Relaxed structures from a DFT study of CCHCHCCCHO adsorbed on Mo(111)

They can include metastable forms and reference structures, such as a clean host or a free molecule. Learned potentials proposed many of the starting structures, and made any amorphous part.

A slab (C6H3Mo84O), relaxed in rev-vdW-DF2 with the first 42 atoms held:
94
Lattice="11.7814 0 0 -5.8907 10.203 0 0 0 25" pbc="T T F"
Mo 9.257 0.486 6
Mo 1.683 1.943 6
Mo 5.891 3.401 6
Mo -1.683 4.859 6
Mo 2.525 6.316 6
Mo 6.732 7.774 6
Mo -0.841 9.231 6
Mo 6.732 0.972 6.909
Mo -0.841 2.429 6.909
Mo 3.366 3.887 6.909
Mo 7.574 5.344 6.909
Mo 0 6.802 6.909
Mo 4.208 8.26 6.909
Mo -3.366 9.717 6.909
Mo 0 0 7.818
Mo 4.208 1.458 7.818
Mo 8.415 2.915 7.818
Mo 0.842 4.373 7.818
Mo 5.049 5.83 7.818
Mo -2.525 7.288 7.818
Mo 1.683 8.745 7.818
Mo 9.257 0.486 8.727
Mo 1.683 1.943 8.727
Mo 5.891 3.401 8.727
Mo -1.683 4.859 8.727
Mo 2.525 6.316 8.727
Mo 6.732 7.774 8.727
Mo -0.841 9.231 8.727
Mo 6.732 0.972 9.636
Mo -0.841 2.429 9.636
Mo 3.366 3.887 9.636
Mo 7.574 5.344 9.636
Mo 0 6.802 9.636
Mo 4.208 8.26 9.636
Mo -3.366 9.717 9.636
Mo 0 0 10.545
Mo 4.208 1.458 10.545
Mo 8.415 2.915 10.545
Mo 0.842 4.373 10.545
Mo 5.049 5.83 10.545
Mo -2.525 7.288 10.545
Mo 1.683 8.745 10.545
Mo 9.256 0.482 11.458
Mo 1.68 1.935 11.465
Mo 5.894 3.399 11.464
Mo -1.684 4.86 11.461
Mo 2.521 6.322 11.454
Mo 6.728 7.785 11.47
Mo -0.854 9.239 11.462
Mo 6.719 0.966 12.363
Mo -0.851 2.415 12.389
Mo 3.36 3.876 12.382
Mo 7.575 5.349 12.397
Mo -0.01 6.801 12.385
Mo 4.207 8.264 12.396
Mo -3.367 9.719 12.402
Mo -0.006 0.01 13.336
Mo 4.205 1.445 13.285
Mo 8.417 2.905 13.274
Mo 0.841 4.368 13.279
Mo 5.056 5.832 13.286
Mo -2.545 7.301 13.309
Mo 1.652 8.763 13.299
Mo 5.879 3.429 14.234
Mo -1.728 4.833 14.239
Mo 2.539 6.29 14.213
Mo 9.216 0.465 14.294
Mo 1.745 1.904 14.286
Mo 6.745 7.776 14.275
Mo -0.846 9.228 14.304
Mo -0.773 2.505 15.046
Mo 3.355 3.915 15.006
Mo 7.574 5.35 15.037
Mo -0.029 6.725 14.994
Mo 4.188 8.189 15.023
Mo 6.678 1.045 15.066
Mo -3.431 9.662 15.149
Mo 11.65 0.046 15.794
Mo 4.126 1.485 15.822
Mo 8.424 2.856 15.824
Mo 0.869 4.386 15.757
Mo 5.042 5.837 15.754
Mo -2.471 7.257 15.804
Mo 1.664 8.59 15.791
C 9.782 1.158 16.296
C -0.348 9.907 16.5
C 1.027 10.177 16.923
O -2.599 9.021 17.001
C -1.572 9.959 17.28
C 8.955 1.427 17.448
C 7.53 1.14 17.494
H 6.952 1.713 18.235
H 9.398 1.918 18.326
H -1.505 10.154 18.361

A slab (C6H3Mo84O), relaxed in rev-vdW-DF2 with the first 42 atoms held:
94
Lattice="11.7814 0 0 -5.8907 10.203 0 0 0 25" pbc="T T F"
Mo 9.257 0.486 6
Mo 1.683 1.943 6
Mo 5.891 3.401 6
Mo -1.683 4.859 6
Mo 2.525 6.316 6
Mo 6.732 7.774 6
Mo -0.841 9.231 6
Mo 6.732 0.972 6.909
Mo -0.841 2.429 6.909
Mo 3.366 3.887 6.909
Mo 7.574 5.344 6.909
Mo 0 6.802 6.909
Mo 4.208 8.26 6.909
Mo -3.366 9.717 6.909
Mo 0 0 7.818
Mo 4.208 1.458 7.818
Mo 8.415 2.915 7.818
Mo 0.842 4.373 7.818
Mo 5.049 5.83 7.818
Mo -2.525 7.288 7.818
Mo 1.683 8.745 7.818
Mo 9.257 0.486 8.727
Mo 1.683 1.943 8.727
Mo 5.891 3.401 8.727
Mo -1.683 4.859 8.727
Mo 2.525 6.316 8.727
Mo 6.732 7.774 8.727
Mo -0.841 9.231 8.727
Mo 6.732 0.972 9.636
Mo -0.841 2.429 9.636
Mo 3.366 3.887 9.636
Mo 7.574 5.344 9.636
Mo 0 6.802 9.636
Mo 4.208 8.26 9.636
Mo -3.366 9.717 9.636
Mo 0 0 10.545
Mo 4.208 1.458 10.545
Mo 8.415 2.915 10.545
Mo 0.842 4.373 10.545
Mo 5.049 5.83 10.545
Mo -2.525 7.288 10.545
Mo 1.683 8.745 10.545
Mo 9.258 0.487 11.465
Mo 1.682 1.951 11.482
Mo 5.905 3.402 11.462
Mo -1.687 4.855 11.463
Mo 2.536 6.313 11.468
Mo 6.724 7.777 11.471
Mo -0.843 9.225 11.456
Mo -0.845 2.429 12.339
Mo 6.743 0.96 12.393
Mo 3.374 3.887 12.394
Mo 7.563 5.336 12.392
Mo -0.008 6.799 12.377
Mo 4.205 8.267 12.409
Mo -3.37 9.717 12.396
Mo 4.221 1.462 13.237
Mo -0.01 0.029 13.285
Mo 8.44 2.883 13.311
Mo 0.865 4.392 13.277
Mo 5.036 5.804 13.303
Mo -2.555 7.298 13.283
Mo 1.677 8.737 13.297
Mo 5.903 3.345 14.249
Mo -1.741 4.894 14.246
Mo -0.86 9.243 14.236
Mo 1.728 1.894 14.252
Mo 2.505 6.288 14.265
Mo 6.682 7.778 14.296
Mo 9.283 0.417 14.397
Mo 6.682 0.943 15.038
Mo -0.749 2.549 14.975
Mo 7.545 5.312 15.022
Mo -0.052 6.841 14.994
Mo -3.335 9.685 15.027
Mo 3.398 3.84 15.101
Mo 4.186 8.17 15.052
Mo -2.564 7.288 15.744
Mo 1.646 8.706 15.746
Mo 8.433 2.854 15.772
Mo 0.785 4.486 15.788
Mo 5.08 5.82 15.771
Mo 5.864 10.14 15.841
Mo 4.275 1.367 15.896
C 9.959 1.269 16.266
C 0.725 2.255 16.634
C 1.935 3.032 16.757
C 3.181 2.877 17.421
C 10.602 0.953 17.523
C 0.165 1.414 17.671
O 3.694 1.664 17.764
H 3.659 3.746 17.898
H 10.13 0.35 18.306
H 0.755 1.156 18.558

A slab (C6H3Mo84O), relaxed in rev-vdW-DF2 with the first 42 atoms held:
94
Lattice="11.7814 0 0 -5.8907 10.203 0 0 0 25" pbc="T T F"
Mo 9.257 0.486 6
Mo 1.683 1.943 6
Mo 5.891 3.401 6
Mo -1.683 4.859 6
Mo 2.525 6.316 6
Mo 6.732 7.774 6
Mo -0.841 9.231 6
Mo 6.732 0.972 6.909
Mo -0.841 2.429 6.909
Mo 3.366 3.887 6.909
Mo 7.574 5.344 6.909
Mo 0 6.802 6.909
Mo 4.208 8.26 6.909
Mo -3.366 9.717 6.909
Mo 0 0 7.818
Mo 4.208 1.458 7.818
Mo 8.415 2.915 7.818
Mo 0.842 4.373 7.818
Mo 5.049 5.83 7.818
Mo -2.525 7.288 7.818
Mo 1.683 8.745 7.818
Mo 9.257 0.486 8.727
Mo 1.683 1.943 8.727
Mo 5.891 3.401 8.727
Mo -1.683 4.859 8.727
Mo 2.525 6.316 8.727
Mo 6.732 7.774 8.727
Mo -0.841 9.231 8.727
Mo 6.732 0.972 9.636
Mo -0.841 2.429 9.636
Mo 3.366 3.887 9.636
Mo 7.574 5.344 9.636
Mo 0 6.802 9.636
Mo 4.208 8.26 9.636
Mo -3.366 9.717 9.636
Mo 0 0 10.545
Mo 4.208 1.458 10.545
Mo 8.415 2.915 10.545
Mo 0.842 4.373 10.545
Mo 5.049 5.83 10.545
Mo -2.525 7.288 10.545
Mo 1.683 8.745 10.545
Mo 9.257 0.482 11.463
Mo 1.684 1.944 11.467
Mo 5.894 3.401 11.46
Mo -1.685 4.868 11.463
Mo 2.522 6.323 11.482
Mo 6.729 7.769 11.471
Mo -0.845 9.24 11.463
Mo 3.372 3.884 12.334
Mo 6.738 0.981 12.394
Mo -0.84 2.422 12.382
Mo 7.565 5.336 12.405
Mo -0.008 6.796 12.383
Mo 4.201 8.254 12.403
Mo -3.364 9.707 12.384
Mo 4.207 1.491 13.303
Mo 8.427 2.917 13.295
Mo 0.82 4.384 13.28
Mo 5.029 5.803 13.287
Mo -2.51 7.29 13.306
Mo 1.662 8.734 13.305
Mo 5.885 10.179 13.289
Mo 1.668 1.891 14.247
Mo -0.822 9.265 14.208
Mo 9.252 0.488 14.262
Mo -1.68 4.871 14.253
Mo 2.549 6.388 14.27
Mo 6.742 7.736 14.288
Mo 5.943 3.438 14.357
Mo 6.761 0.978 15.029
Mo -0.839 2.409 15.007
Mo 3.238 3.889 14.966
Mo -3.341 9.717 15.012
Mo 7.655 5.381 15.063
Mo -0.017 6.779 15.109
Mo 4.238 8.313 15.052
Mo 4.235 1.485 15.772
Mo 8.471 2.909 15.75
Mo 0.806 4.325 15.779
Mo 5.123 5.813 15.849
Mo -2.549 7.333 15.791
Mo 1.653 8.815 15.84
Mo 5.896 10.179 15.757
C 4.894 3.58 16.246
C 2.811 5.293 16.624
C 1.707 6.23 16.562
O 0.147 7.877 17.075
C 4.859 4.269 17.518
C 1.326 7.264 17.457
C 3.791 5.204 17.684
H 5.625 4.147 18.291
H 1.674 7.422 18.486
H 3.74 5.841 18.574

A slab (C6H3Mo84O), relaxed in rev-vdW-DF2 with the first 42 atoms held:
94
Lattice="11.7814 0 0 -5.8907 10.203 0 0 0 25" pbc="T T F"
Mo 9.257 0.486 6
Mo 1.683 1.943 6
Mo 5.891 3.401 6
Mo -1.683 4.859 6
Mo 2.525 6.316 6
Mo 6.732 7.774 6
Mo -0.841 9.231 6
Mo 6.732 0.972 6.909
Mo -0.841 2.429 6.909
Mo 3.366 3.887 6.909
Mo 7.574 5.344 6.909
Mo 0 6.802 6.909
Mo 4.208 8.26 6.909
Mo -3.366 9.717 6.909
Mo 0 0 7.818
Mo 4.208 1.458 7.818
Mo 8.415 2.915 7.818
Mo 0.842 4.373 7.818
Mo 5.049 5.83 7.818
Mo -2.525 7.288 7.818
Mo 1.683 8.745 7.818
Mo 9.257 0.486 8.727
Mo 1.683 1.943 8.727
Mo 5.891 3.401 8.727
Mo -1.683 4.859 8.727
Mo 2.525 6.316 8.727
Mo 6.732 7.774 8.727
Mo -0.841 9.231 8.727
Mo 6.732 0.972 9.636
Mo -0.841 2.429 9.636
Mo 3.366 3.887 9.636
Mo 7.574 5.344 9.636
Mo 0 6.802 9.636
Mo 4.208 8.26 9.636
Mo -3.366 9.717 9.636
Mo 0 0 10.545
Mo 4.208 1.458 10.545
Mo 8.415 2.915 10.545
Mo 0.842 4.373 10.545
Mo 5.049 5.83 10.545
Mo -2.525 7.288 10.545
Mo 1.683 8.745 10.545
Mo 9.25 0.493 11.467
Mo 1.684 1.948 11.46
Mo 5.9 3.397 11.471
Mo -1.687 4.86 11.459
Mo 2.521 6.317 11.462
Mo 6.737 7.775 11.454
Mo -0.829 9.237 11.461
Mo 6.733 0.963 12.402
Mo -0.846 2.44 12.385
Mo 3.371 3.878 12.398
Mo 7.578 5.341 12.394
Mo 0.004 6.808 12.364
Mo 4.204 8.263 12.383
Mo -3.362 9.723 12.384
Mo 11.772 0 13.278
Mo 4.226 1.462 13.311
Mo 8.421 2.909 13.335
Mo 0.829 4.373 13.277
Mo 5.043 5.818 13.288
Mo -2.495 7.3 13.3
Mo 1.667 8.749 13.286
Mo 1.677 1.988 14.243
Mo 2.551 6.309 14.232
Mo 6.694 7.771 14.211
Mo 9.186 0.446 14.284
Mo 5.876 3.383 14.271
Mo -1.685 4.899 14.291
Mo -0.851 9.226 14.3
Mo -0.817 2.323 15.042
Mo 3.361 3.876 15.038
Mo 7.517 5.385 15.02
Mo 4.23 8.248 15.009
Mo -3.429 9.772 14.994
Mo 6.714 1.042 15.146
Mo 0.087 6.8 15.07
Mo 4.15 1.413 15.803
Mo 8.514 2.999 15.794
Mo 0.779 4.388 15.825
Mo 5.051 5.819 15.755
Mo -2.662 7.371 15.791
Mo 1.734 8.793 15.822
Mo 5.88 10.171 15.759
C -1.374 4.055 16.295
C -0.52 8.45 16.502
C -0.97 7.124 16.924
O 5.735 0.642 16.998
C 0.142 9.486 17.277
C -0.73 4.635 17.448
C -0.267 6.012 17.497
H 0.518 6.227 18.238
H -0.529 4.005 18.326
H 0.278 9.331 18.358

A slab (C6H3Mo84O), relaxed in rev-vdW-DF2 with the first 42 atoms held:
94
Lattice="11.7814 0 0 -5.8907 10.203 0 0 0 25" pbc="T T F"
Mo 9.257 0.486 6
Mo 1.683 1.943 6
Mo 5.891 3.401 6
Mo -1.683 4.859 6
Mo 2.525 6.316 6
Mo 6.732 7.774 6
Mo -0.841 9.231 6
Mo 6.732 0.972 6.909
Mo -0.841 2.429 6.909
Mo 3.366 3.887 6.909
Mo 7.574 5.344 6.909
Mo 0 6.802 6.909
Mo 4.208 8.26 6.909
Mo -3.366 9.717 6.909
Mo 0 0 7.818
Mo 4.208 1.458 7.818
Mo 8.415 2.915 7.818
Mo 0.842 4.373 7.818
Mo 5.049 5.83 7.818
Mo -2.525 7.288 7.818
Mo 1.683 8.745 7.818
Mo 9.257 0.486 8.727
Mo 1.683 1.943 8.727
Mo 5.891 3.401 8.727
Mo -1.683 4.859 8.727
Mo 2.525 6.316 8.727
Mo 6.732 7.774 8.727
Mo -0.841 9.231 8.727
Mo 6.732 0.972 9.636
Mo -0.841 2.429 9.636
Mo 3.366 3.887 9.636
Mo 7.574 5.344 9.636
Mo 0 6.802 9.636
Mo 4.208 8.26 9.636
Mo -3.366 9.717 9.636
Mo 0 0 10.545
Mo 4.208 1.458 10.545
Mo 8.415 2.915 10.545
Mo 0.842 4.373 10.545
Mo 5.049 5.83 10.545
Mo -2.525 7.288 10.545
Mo 1.683 8.745 10.545
Mo 9.263 0.487 11.455
Mo 1.687 1.947 11.469
Mo 5.887 3.405 11.466
Mo -1.686 4.863 11.473
Mo 2.523 6.314 11.457
Mo 6.723 7.769 11.467
Mo -0.849 9.22 11.468
Mo 6.739 0.978 12.369
Mo -0.835 2.434 12.387
Mo 3.36 3.881 12.392
Mo 7.568 5.347 12.398
Mo 0.003 6.78 12.372
Mo 4.198 8.255 12.393
Mo -3.383 9.705 12.382
Mo 4.201 1.431 13.289
Mo 8.418 2.917 13.296
Mo 0.844 4.388 13.292
Mo 5.011 5.825 13.327
Mo -2.54 7.288 13.301
Mo 1.668 8.731 13.295
Mo -5.873 10.194 13.296
Mo 9.288 0.509 14.216
Mo 5.914 3.43 14.249
Mo -0.831 9.23 14.164
Mo 1.668 1.946 14.261
Mo -1.712 4.857 14.267
Mo 2.488 6.338 14.301
Mo 6.739 7.766 14.279
Mo 6.757 0.997 14.987
Mo -0.837 2.439 15.021
Mo 7.537 5.332 15.044
Mo 4.198 8.326 15.029
Mo 3.415 3.747 15.051
Mo -0.081 6.819 15.106
Mo -3.376 9.72 15.099
Mo 11.731 0.008 15.769
Mo 4.293 1.407 15.789
Mo 8.441 2.891 15.756
Mo 0.874 4.421 15.828
Mo 4.942 5.842 15.779
Mo -2.579 7.232 15.804
Mo 1.74 8.834 15.812
C 2.79 5.439 16.277
C -0.777 8.166 16.848
O -2.359 10.012 17.026
C 0.565 7.618 17.061
C -1.2 9.393 17.371
C 1.969 5.498 17.459
C 0.763 6.29 17.565
H 2.218 4.851 18.312
H 0.031 5.937 18.309
H -0.718 9.821 18.262
